Relaxed structures from a DFT study of Ga on Al's site near the interface of amorphous Al2O3 on amorphous InGaZn4O7

They can include metastable forms and reference structures, such as a clean host or a free molecule. Learned potentials proposed many of the starting structures, and made any amorphous part.

A periodic cell (Al51Ga12In11O155Zn44, charge -1, net moment 1 μB), relaxed in HSE06:
273
Lattice="11 0 0 0 11 0 0 0 25.5228" pbc="T T T"
Al 3.61 1.345 0.015
Zn 3.556 4.389 0.04
O 5.501 3.876 0.148
Zn 0.549 1.348 0.185
O 8.554 7.755 0.157
Al 10.675 4.585 0.327
Zn 2.209 6.987 0.384
Zn 10.503 7.9 0.442
Zn 5.079 8.628 0.368
Ga 6.631 0.49 0.497
O 6.996 9.722 0.561
In 7.561 5.812 0.667
O 3.19 8.851 0.761
Zn 8.607 2.283 1.417
O 2.99 5.613 1.415
O 5.996 7.2 1.404
O 3.949 1.85 1.672
O 10.424 1.542 1.806
O 7.753 3.969 2.041
O 6.859 1.353 2.095
O 10.865 4.469 2.105
O 0.876 7.593 2.081
In 7.743 8.44 2.108
In 5.705 3.191 2.268
Zn 4.459 6.512 2.382
O 8.627 6.561 2.52
Zn 1.365 5.677 2.583
Zn 2.376 8.897 2.617
Zn 10.716 10.888 2.782
O 9.545 9.337 2.94
Ga 3.062 0.963 3.047
O 1.685 10.682 3.02
Zn 0.328 2.781 3.155
O 4.864 4.867 3.311
Zn 10.517 7.694 3.545
In 8.928 4.809 3.627
O 3.804 7.914 3.616
O 6.971 9.581 3.63
O 4.41 0.008 3.831
O 2.175 2.441 3.787
Zn 6.324 0.642 3.855
O 5.548 2.53 4.364
Zn 5.294 8.949 4.435
O 1.953 5.465 4.454
Ga 8.657 10.003 4.595
O 10.193 3.372 4.685
In 3.426 3.853 4.67
O 10.288 0.152 4.768
Zn 5.765 5.719 4.828
O 0.948 8.393 4.857
O 9.953 6.32 5
Zn 2.621 7.301 5.081
Zn 1.049 10.345 5.155
O 7.689 0.426 5.346
O 7.584 5.01 5.278
O 6.364 7.373 5.546
Zn 4.283 0.493 5.717
In 0.373 4.822 5.747
O 8.934 8.643 5.809
Zn 9.439 1.575 5.899
Ga 8.142 6.861 5.896
O 4.663 4.648 6.091
O 2.428 0.228 6.197
In 6.462 3.228 6.18
O 5.103 9.752 6.197
In 10.771 7.961 6.59
O 1.846 3.587 6.67
O 3.269 7.729 6.848
Zn 6.654 10.813 6.907
O 5.394 1.464 7.029
Zn 1.53 1.669 7.018
O 8.199 2.451 7.146
Zn 5.332 8.124 7.21
O 0.577 6.18 7.421
Zn 2.796 9.598 7.436
O 0.777 9.46 7.524
O 10.719 1.472 7.593
O 8.726 6.884 7.728
Zn 4.706 5.127 7.973
O 6.271 4.044 8.206
Zn 2.338 6.799 8.24
Zn 9.712 2.867 8.529
Ga 1.994 3.84 8.526
O 5.62 6.77 8.539
O 6.791 9.681 8.463
Zn 4.25 1.187 8.574
Zn 0.053 10.838 8.646
Zn 7.008 2.355 8.792
Zn 7.333 5.632 8.819
O 2.585 2.132 8.922
Zn 10.273 5.723 8.943
O 3.858 10.306 8.925
O 3.141 5.124 9.129
In 8.346 8.514 9.1
O 0.425 4.016 9.432
O 8.812 4.472 9.354
O 9.524 10.117 9.715
O 5.697 1.41 9.94
O 2.41 7.727 9.879
O 8.58 2.04 10.08
Zn 5.729 10.252 10.096
O 10.495 7.103 10.288
O 1.192 10.971 10.263
O 7.565 7.112 10.415
Zn 5.557 7.292 10.397
In 2.87 9.62 10.681
Ga 8.585 0.37 10.828
In 2.16 1.699 10.986
Ga 8.444 3.677 11.101
Ga 1.132 7.254 11.072
Zn 3.506 5.109 11.205
O 4.786 8.855 11.249
Ga 5.43 2.47 11.399
O 6.63 3.89 11.376
Zn 0.426 4.406 11.385
Zn 10.81 9.97 11.39
O 7.183 10.419 11.404
O 3.737 3.19 11.561
Zn 9.015 6.957 11.713
O 3.488 0.317 11.831
O 9.614 4.928 11.857
O 4.972 6.149 11.946
O 1.217 8.81 12.047
O 1.749 5.763 12.063
O 9.814 0.418 12.179
O 0.747 2.661 12.172
O 9.413 8.636 12.677
Zn 6.495 5.305 12.78
O 8.472 2.622 12.894
Zn 4.75 7.856 12.973
Zn 7.763 9.583 13.034
O 5.638 1.628 13.145
Ga 10.202 1.969 13.125
Al 4.124 0.538 13.427
O 8.013 6.232 13.642
Zn 0.043 8.567 13.685
Zn 9.684 5.282 13.799
O 3.035 7.542 13.89
Zn 4.309 3.258 14.026
Al 2.047 6.072 14.018
Ga 7.122 2.423 14.111
O 6.339 8.312 14.132
Zn 1.571 2.692 14.158
O 0.264 6.646 14.207
O 3.193 1.662 14.299
O 6.189 4.065 14.34
O 2.738 4.429 14.253
O 4.233 9.992 14.347
O 0.201 1.248 14.437
O 10.535 3.72 14.399
O 7.215 10.621 14.629
O 1.24 9.62 14.848
Al 2.864 8.929 14.95
Al 7.575 7.313 14.99
Al 5.789 9.752 15.264
Al 0.376 10.998 15.568
O 7.784 1.888 15.771
O 9.013 7.864 15.882
Al 8.122 0.187 15.988
O 4.378 5.684 16.025
O 1.921 6.036 16.01
O 9.716 10.449 15.981
Al 10.733 3.743 16.114
Al 5.902 4.754 16.054
Ga 0.207 6.72 16.11
O 4.583 3.234 16.153
Al 2.995 4.412 16.153
O 1.482 3.27 16.273
O 6.871 6.346 16.27
O 5.321 0.159 16.568
O 10.047 5.377 16.585
O 3.185 8.443 16.6
O 6.339 8.893 16.718
O 7.369 4.127 16.991
Al 9.714 8.998 16.992
O 0.932 0.533 17.064
Al 4.828 1.778 17.11
O 0.325 8.269 17.128
O 9.841 2.831 17.253
Al 3.481 6.487 17.388
Al 1.61 2.007 17.54
Al 7.945 2.518 17.538
Al 8.469 5.394 17.517
O 7.727 0.018 17.732
Al 6.398 7.468 17.818
Al 1.941 8.682 17.848
O 3.074 4.715 17.939
O 3.279 1.544 17.953
Al 6.069 10.252 17.988
O 6.148 2.324 18.214
O 4.992 6.579 18.44
O 7.746 6.606 18.6
O 2.397 7.198 18.617
O 9.458 9.444 18.691
O 1.077 2.945 18.932
O 2.226 10.051 18.867
O 8.764 1.905 19.111
Al 10.174 3.082 19.101
O 9.139 4.58 19.072
O 5.978 8.831 19.091
O 5.08 0.136 19.34
Al 8.925 0.146 19.254
Al 3.325 0.364 19.274
Al 2.502 4.186 19.494
Al 5.721 3.091 19.722
O 6.429 4.686 20.047
O 3.926 3.094 20.111
O 1.125 5.298 20.063
Al 8.175 5.626 20.147
Al 5.176 5.931 20.071
Al 10.002 8.509 20.069
O 0.727 8.424 20.157
O 10.665 0.262 20.265
Al 2.019 6.961 20.329
Al 1.172 10.157 20.437
O 9.342 6.993 20.462
O 3.557 5.57 20.629
Al 5.034 8.638 20.573
O 7.743 10.807 20.563
O 2.432 0.435 20.806
Al 6.097 0.343 20.881
O 10.51 3.04 20.938
O 3.308 8.323 20.972
O 5.892 2.068 21.151
O 5.845 7.151 21.185
Al 0.555 4.369 21.417
O 9.51 9.189 21.643
Al 10.731 1.439 21.666
O 5.285 9.979 21.662
Al 4.247 2.627 21.851
O 2.171 3.765 22.029
O 8.359 5.55 22.011
O 1.827 6.637 22.13
Al 9.021 7.296 22.183
Al 8.4 10.487 22.228
O 0.932 10.085 22.368
O 9.223 1.13 22.52
Al 3.271 5.33 22.501
Al 2.332 0.327 22.598
Al 2.973 8.057 22.743
O 3.948 1.145 22.775
O 4.701 4.078 22.81
O 1.051 1.63 22.922
O 10.769 4.823 22.948
O 6.826 0.322 22.977
O 7.625 7.934 22.998
O 4.206 6.816 23.15
Al 5.969 7.209 23.077
Al 8.938 4.591 23.335
O 10.431 7.492 23.258
O 7.544 3.38 23.387
Al 10.606 9.304 23.373
Al 5.055 10.549 23.384
Al 7.884 1.661 23.541
O 3.249 9.834 23.468
Al 0.813 6.356 23.649
Al 1.633 3.274 23.762
O 8.953 9.944 23.888
Al 6.029 4.215 23.997
O 2.263 5.087 24.072
O 5.745 8.857 24.079
O 6.534 5.872 24.198
O 1.935 7.859 24.211
Al 7.691 8.882 24.549
O 3.002 2.739 24.748
Al 2.108 9.564 24.988
O 5.037 0.399 25.068
O 0.379 3.17 25.078
O 9.066 4.744 25.109
O 0.289 9.522 25.076
O 7.996 1.468 25.259
O 2.16 0.324 25.436
O 0.331 6.152 25.409

A periodic cell (Al103Ga23In22O310Zn88), relaxed in HSE06:
546
Lattice="11 11 0 -11 11 0 0 0 25.5228" pbc="T T T"
Zn 3.569 4.391 0.032
Al -7.383 12.348 0.032
Al 3.619 12.346 0.029
Zn 3.57 15.391 0.038
Zn 0.556 1.346 0.177
O -2.438 7.762 0.166
Zn 0.558 12.345 0.179
O -5.483 14.886 0.161
O 5.517 14.882 0.163
O -2.438 18.761 0.163
Al -0.31 4.59 0.326
Al -0.314 15.592 0.331
Zn 2.241 6.973 0.354
Zn -0.481 7.907 0.421
Zn -5.91 8.635 0.363
Zn 5.09 8.635 0.361
Zn 2.241 17.974 0.356
Zn -0.482 18.91 0.421
Ga -4.357 11.499 0.494
Ga 6.645 11.498 0.495
O -3.998 9.73 0.564
O 7.005 9.73 0.562
In -3.423 5.828 0.659
In -3.427 16.827 0.658
O -7.799 8.842 0.766
O 3.2 8.841 0.764
O 2.999 5.614 1.418
O -4.987 7.203 1.415
O 6.011 7.204 1.412
Zn -2.379 13.293 1.413
Zn 8.62 13.297 1.409
O 2.999 16.615 1.421
O -7.041 12.862 1.689
O 3.961 12.857 1.688
O -0.563 1.558 1.82
O -0.561 12.556 1.824
O -3.225 3.982 2.055
O -0.126 4.481 2.108
O 0.872 7.602 2.09
In -3.25 8.454 2.101
In 7.75 8.453 2.1
O -4.131 12.36 2.1
O 6.873 12.362 2.099
O -3.225 14.978 2.056
O -0.13 15.484 2.115
O 0.872 18.604 2.091
In -5.276 14.197 2.258
In 5.723 14.196 2.259
Zn 4.465 6.524 2.373
Zn 4.466 17.524 2.376
O -2.341 6.588 2.545
O -2.347 17.586 2.542
Zn 1.368 5.702 2.567
Zn -8.627 8.902 2.606
Zn 2.37 8.902 2.605
Zn 1.367 16.704 2.569
Zn -0.276 10.898 2.792
Zn 10.72 10.899 2.787
O -1.46 9.361 2.938
O -1.459 20.359 2.937
O -9.316 10.685 3.041
O 1.686 10.685 3.039
Ga -7.939 11.964 3.046
Ga 3.062 11.963 3.047
Zn 0.339 2.797 3.15
Zn 0.339 13.797 3.152
O 4.877 4.876 3.301
O 4.876 15.875 3.304
Zn -0.506 7.697 3.534
Zn -0.504 18.699 3.537
In -2.057 4.826 3.633
O -7.201 7.915 3.618
O 3.799 7.916 3.615
O -4.039 9.58 3.627
O 6.962 9.582 3.625
In -2.057 15.826 3.631
O 2.183 2.45 3.792
O -6.597 11.017 3.844
O 4.407 11.017 3.844
O 2.184 13.451 3.791
Zn -4.69 11.644 3.852
Zn 6.313 11.645 3.852
O 1.965 5.463 4.441
Zn -5.703 8.936 4.439
Zn 5.295 8.94 4.435
O -5.451 13.545 4.357
O 5.553 13.544 4.357
O 1.964 16.465 4.443
In 3.447 3.859 4.63
Ga -2.358 10.005 4.584
Ga 8.643 10.005 4.583
In 3.444 14.861 4.633
O -0.784 3.4 4.681
O -0.785 14.398 4.684
Zn -5.239 5.713 4.833
O -0.725 11.156 4.78
O 10.276 11.158 4.777
Zn -5.236 16.713 4.829
O 0.925 8.378 4.862
O 0.927 19.38 4.865
O -1.033 6.303 5.017
O -1.033 17.304 5.013
Zn 2.612 7.315 5.073
Zn 2.613 18.315 5.078
Zn -9.975 10.328 5.175
Zn 1.019 10.323 5.191
O -3.414 5.016 5.278
O -3.413 16.015 5.278
O -3.327 11.419 5.351
O 7.675 11.418 5.352
O -4.652 7.364 5.559
O 6.35 7.365 5.553
In 0.393 4.831 5.733
Zn -6.741 11.463 5.732
Zn 4.262 11.465 5.731
In 0.391 15.832 5.734
O -2.073 8.622 5.766
O -2.071 19.622 5.764
Ga -2.875 6.86 5.902
Zn -1.578 12.538 5.934
Zn 9.421 12.535 5.936
Ga -2.874 17.86 5.901
O -6.354 15.639 6.081
O 4.644 15.638 6.084
O -5.903 9.739 6.195
O 5.098 9.739 6.194
O -8.595 11.219 6.209
O 2.408 11.222 6.208
In -4.55 14.216 6.181
In 6.451 14.218 6.181
In -0.258 7.935 6.591
In -0.257 18.939 6.593
O 1.807 3.583 6.675
O 1.807 14.585 6.675
O 3.248 7.73 6.845
Zn -4.363 10.805 6.911
Zn 6.638 10.804 6.912
O 3.246 18.729 6.851
Zn 1.52 1.659 7.038
O -5.627 12.456 7.02
O 5.376 12.457 7.02
Zn 1.521 12.662 7.038
O -2.81 13.452 7.143
O 8.191 13.455 7.142
Zn -5.679 8.132 7.233
Zn 5.323 8.129 7.226
O 0.565 6.16 7.416
O 0.562 17.161 7.417
O 0.737 9.464 7.491
Zn -8.243 9.585 7.459
Zn 2.763 9.586 7.456
O 0.736 20.459 7.506
O -0.298 1.468 7.601
O -0.297 12.468 7.599
O -2.26 6.912 7.724
O -2.261 17.911 7.723
Zn 4.692 5.118 7.968
Zn 4.691 16.12 7.973
Zn 2.33 6.788 8.234
O -4.738 15.043 8.188
O 6.262 15.046 8.187
Zn 2.325 17.79 8.241
Ga 1.977 3.834 8.529
O -5.391 6.761 8.54
O 5.609 6.759 8.533
O -4.227 9.658 8.456
O 6.777 9.657 8.455
Zn -1.293 13.858 8.55
Ga 1.977 14.837 8.53
Zn -1.293 2.86 8.551
Zn -6.758 12.179 8.581
Zn 4.242 12.185 8.58
Zn 0.041 10.829 8.651
Zn 0.041 21.831 8.655
Zn -3.683 5.631 8.835
Zn -4 13.367 8.803
Zn 7 13.37 8.803
Zn -3.682 16.631 8.832
O -7.161 10.298 8.923
O 3.842 10.303 8.92
O -8.435 13.12 8.9
O 2.563 13.123 8.899
Zn -0.741 5.721 8.959
Zn -0.744 16.722 8.96
O 3.124 5.122 9.11
In -2.667 8.517 9.133
In 8.338 8.517 9.135
O 3.122 16.124 9.115
O -2.203 4.472 9.346
O -2.204 15.468 9.345
O 0.405 4.012 9.427
O 0.404 15.013 9.425
O -1.489 10.122 9.706
O 9.51 10.128 9.709
O 2.377 7.741 9.853
O -5.307 12.402 9.934
O 5.689 12.412 9.935
O 2.369 18.735 9.866
Zn -5.287 10.243 10.101
Zn 5.716 10.249 10.095
O -2.433 13.04 10.081
O 8.565 13.047 10.079
O -0.526 7.117 10.278
O -9.819 10.967 10.26
O 1.181 10.966 10.256
O -0.537 18.122 10.277
O -3.448 7.096 10.415
Zn -5.459 7.278 10.405
Zn 5.541 7.282 10.395
O -3.45 18.096 10.41
In -8.144 9.612 10.693
In 2.861 9.616 10.69
Ga -2.427 11.37 10.831
Ga 8.574 11.379 10.832
In -8.848 12.692 10.985
In 2.151 12.692 10.983
Ga -2.571 3.681 11.112
Ga 1.115 7.26 11.065
Ga -2.568 14.676 11.11
Ga 1.1 18.263 11.073
Zn 3.494 5.101 11.221
O -6.229 8.844 11.246
O 4.777 8.848 11.238
Zn 3.478 16.107 11.237
Zn 0.417 4.405 11.392
Zn -0.202 9.97 11.402
O -3.816 10.39 11.386
O 7.181 10.402 11.384
Ga -5.587 13.465 11.397
Ga 5.41 13.477 11.397
O -4.386 14.886 11.364
O 6.612 14.899 11.362
Zn 0.413 15.4 11.39
Zn -0.206 20.977 11.407
O -7.285 14.179 11.499
O 3.708 14.184 11.499
Zn -2 6.955 11.729
Zn -2.008 17.959 11.732
O -7.51 11.314 11.822
O 3.487 11.316 11.822
O -1.397 15.93 11.848
O -1.394 4.932 11.851
O 4.961 6.146 11.943
O 1.739 5.766 12.044
O -6.045 6.144 11.95
O 1.214 8.811 12.04
O 1.206 19.814 12.049
O 1.714 16.769 12.057
O 0.74 2.661 12.163
O -1.196 11.423 12.174
O 9.805 11.435 12.175
O 0.735 13.657 12.159
O -1.582 8.645 12.661
O -1.588 19.655 12.656
Zn -4.521 5.302 12.79
Zn -4.52 16.297 12.782
O -2.54 2.631 12.887
O -2.53 13.628 12.893
Zn -6.266 7.85 12.985
Zn 4.755 7.859 12.976
Zn -3.242 9.578 13.039
Zn 7.756 9.592 13.034
Ga -0.806 1.984 13.132
O -5.367 12.631 13.139
O 5.632 12.637 13.134
Ga -0.801 12.97 13.128
Al -6.881 11.53 13.424
Al 4.124 11.54 13.42
O -2.993 6.238 13.633
O -2.992 17.239 13.616
Zn 0.042 8.567 13.689
Zn 0.028 19.582 13.698
Zn -1.323 5.286 13.804
Zn -1.327 16.28 13.799
O 3.035 7.546 13.88
O 3.011 18.535 13.891
Al 2.05 6.074 14.022
Al 2.008 17.074 14.041
O -4.661 8.32 14.119
O 6.352 8.328 14.117
Ga -3.877 13.419 14.116
Ga 7.117 13.424 14.117
Zn -6.679 14.245 14.077
Zn 4.31 14.258 14.087
Zn 1.573 2.693 14.154
O 2.745 4.428 14.237
O 0.262 6.644 14.198
Zn 1.569 13.694 14.16
O 2.731 15.436 14.242
O 0.226 17.671 14.234
O -6.773 9.985 14.346
O 4.239 9.996 14.342
O -7.811 12.659 14.288
O 3.192 12.666 14.288
O -4.803 15.065 14.343
O 6.184 15.069 14.347
O 0.199 1.249 14.429
O -0.474 3.717 14.391
O 0.206 12.244 14.425
O -0.456 14.733 14.402
O -3.788 10.631 14.622
O 7.219 10.641 14.62
O 1.242 9.622 14.842
Al 2.867 8.931 14.946
O 1.242 20.629 14.852
Al -3.436 7.314 14.991
Al -8.142 8.919 14.957
Al -3.415 18.319 14.977
Al -5.212 9.757 15.262
Al 5.798 9.766 15.263
Al -10.625 11.005 15.568
Al 0.375 10.999 15.564
O -3.207 12.89 15.773
O 7.794 12.892 15.769
O -1.939 18.83 15.843
O -1.994 7.863 15.878
O 4.377 5.682 16.018
O 1.921 6.036 15.995
O -1.285 10.446 15.974
O 9.719 10.429 15.971
Al -2.879 11.185 15.99
Al 8.133 11.188 15.988
O 4.347 16.694 16.022
O 1.816 17.009 15.994
Al -0.264 3.74 16.108
Ga 0.21 6.721 16.105
Al -0.239 14.782 16.12
Al -5.085 15.773 16.057
Al 5.887 15.764 16.068
Al 0.179 17.716 16.058
Al 2.993 4.42 16.151
O -6.411 14.234 16.158
O 4.587 14.246 16.169
Al 2.958 15.444 16.154
O -4.148 17.37 16.244
O 1.486 3.273 16.264
O -4.166 6.356 16.257
O 1.494 14.261 16.269
O -0.945 5.376 16.579
O -7.822 8.409 16.601
O 3.191 8.441 16.595
O -5.674 11.162 16.562
O 5.329 11.164 16.567
O -0.906 16.424 16.588
O -4.665 8.891 16.711
O 6.377 8.906 16.708
O -3.627 4.136 16.995
Al -1.288 8.996 16.989
O -3.605 15.152 16.983
Al -1.264 19.97 16.974
O 0.328 8.269 17.122
O -10.084 11.549 17.066
O 0.931 11.533 17.061
Al -6.161 12.779 17.118
Al 4.835 12.783 17.119
O 0.331 19.19 17.079
O -1.148 13.871 17.249
O -1.158 2.84 17.254
Al 3.495 6.491 17.388
Al 3.506 17.495 17.415
Al 1.615 2.014 17.536
Al -2.502 5.375 17.535
Al 1.618 13.002 17.537
Al -3.036 13.539 17.529
Al 7.95 13.52 17.54
Al -2.473 16.385 17.531
O -3.271 11.004 17.732
O 7.739 11.032 17.733
Al -4.59 7.461 17.812
Al 6.415 7.466 17.802
Al 1.945 8.682 17.843
Al 1.919 19.649 17.841
O 3.076 4.723 17.934
O -7.718 12.541 17.946
O 3.064 15.732 17.938
Al -4.928 10.243 17.981
Al 6.084 10.255 17.985
O 3.286 12.543 17.955
O -4.835 13.338 18.21
O 6.157 13.329 18.221
O -5.986 6.564 18.448
O 5.009 6.576 18.432
O -3.236 6.602 18.588
O 2.408 7.202 18.616
O -3.23 17.605 18.579
O 2.415 18.195 18.634
O -1.533 9.443 18.691
O -1.522 20.437 18.672
O -8.788 10.036 18.842
O 1.086 2.951 18.929
O 2.23 10.05 18.865
O 1.089 13.944 18.929
Al -0.814 3.08 19.104
O -1.843 4.58 19.086
O -5.017 8.825 19.09
O 5.986 8.829 19.081
O -2.216 12.902 19.09
O 8.775 12.908 19.114
Al -0.808 14.081 19.102
O -1.841 15.581 19.087
Al -2.069 11.144 19.248
Al 8.94 11.147 19.247
Al -7.68 11.343 19.249
O -5.92 11.133 19.324
O 5.089 11.135 19.336
Al 3.333 11.36 19.271
Al 2.509 4.19 19.487
Al 2.504 15.184 19.488
Al -5.266 14.102 19.72
Al 5.733 14.098 19.729
O -4.557 15.696 20.05
O -4.555 4.691 20.062
O 1.137 5.3 20.068
Al -5.811 5.932 20.087
Al 5.186 5.94 20.069
Al -0.992 8.512 20.072
O -7.061 14.11 20.107
O 3.936 14.108 20.112
O 1.137 16.292 20.077
Al -2.821 16.628 20.148
O 0.728 19.414 20.149
Al -0.998 19.508 20.063
Al -2.816 5.628 20.153
O 0.734 8.422 20.161
Al 2.029 6.965 20.329
O -0.328 11.259 20.269
O 10.671 11.257 20.263
Al 2.028 17.957 20.339
Al -9.824 10.147 20.424
Al 1.18 10.157 20.433
O -1.66 7 20.468
O -1.666 17.999 20.464
O 3.569 5.581 20.632
Al -5.958 8.643 20.576
Al 5.044 8.647 20.568
O -3.251 10.816 20.564
O 7.754 10.807 20.56
O 3.569 16.579 20.644
O -8.559 11.423 20.788
O 2.442 11.438 20.804
O -0.473 3.036 20.943
Al -4.903 11.348 20.856
Al 6.106 11.348 20.871
O -0.474 14.033 20.942
O -7.686 8.333 20.98
O 3.317 8.332 20.973
O -5.1 13.07 21.145
O -5.148 7.158 21.196
O 5.854 7.159 21.185
O 5.895 13.07 21.156
Al 0.569 4.366 21.419
Al 0.569 15.359 21.426
O -1.484 9.193 21.649
O -1.48 20.189 21.643
Al -0.257 1.434 21.665
O -5.704 9.991 21.66
O 5.296 9.988 21.662
Al -0.258 12.433 21.671
Al -6.744 13.633 21.845
Al 4.249 13.634 21.854
O 2.185 3.765 22.038
O -2.629 5.552 22.021
O 2.186 14.761 22.048
O -2.629 16.549 22.019
O 1.838 6.64 22.133
O 1.835 17.64 22.14
Al -1.973 7.3 22.188
Al -2.596 10.493 22.229
Al 8.409 10.49 22.224
Al -1.973 18.298 22.185
O -10.054 10.079 22.358
O 0.944 10.086 22.367
Al 3.282 5.336 22.501
O -1.767 12.133 22.526
O 9.236 12.131 22.522
Al 3.282 16.335 22.51
Al -8.654 11.323 22.577
Al 2.343 11.329 22.592
Al -8.021 8.067 22.747
Al 2.982 8.065 22.741
O -7.044 12.151 22.768
O 3.954 12.153 22.783
O -6.289 15.08 22.817
O 4.711 15.081 22.824
O 1.066 1.621 22.927
O 1.059 12.626 22.939
O -0.215 4.821 22.956
O -3.367 7.932 23.01
O 7.633 7.933 23.003
O -4.164 11.326 22.998
O 6.838 11.326 22.987
O -0.216 15.816 22.961
Al -5.025 7.215 23.084
Al 5.976 7.215 23.076
O -6.789 6.825 23.165
O 4.214 6.824 23.156
Al -2.045 4.59 23.337
O -0.563 7.496 23.268
Al -2.048 15.589 23.338
O -0.564 18.494 23.267
Al -0.387 9.311 23.368
Al -5.933 10.568 23.382
Al 5.065 10.564 23.383
O -3.445 14.383 23.399
O 7.558 14.383 23.399
Al -0.385 20.308 23.364
O -7.745 9.849 23.48
O 3.257 9.845 23.478
Al -3.103 12.664 23.547
Al 7.898 12.663 23.542
Al 0.821 6.359 23.645
Al 0.818 17.358 23.65
Al 1.645 3.271 23.763
Al 1.641 14.274 23.773
O -2.038 9.949 23.893
O 8.963 9.947 23.888
Al -4.959 15.219 23.998
Al 6.043 15.217 24.002
O 2.278 5.092 24.08
O -5.247 8.867 24.082
O 5.755 8.866 24.081
O 2.275 16.094 24.087
O -4.463 5.878 24.214
O 1.94 7.869 24.209
O -4.463 16.879 24.209
O 1.937 18.871 24.213
Al -3.302 8.89 24.547
Al 7.699 8.889 24.544
O -7.992 13.736 24.76
O 3.005 13.739 24.767
Al -8.882 9.573 24.995
Al 2.118 9.569 24.991
O 0.389 3.169 25.084
O -1.922 4.748 25.117
O 0.298 9.535 25.077
O -5.955 11.412 25.077
O 5.048 11.409 25.078
O 0.387 14.171 25.095
O -1.925 15.749 25.118
O 0.297 20.539 25.074
O -2.986 12.476 25.268
O 8.015 12.474 25.264
O 0.347 6.156 25.413
O 0.344 17.158 25.417
O -8.828 11.321 25.497
O 2.174 11.32 25.484
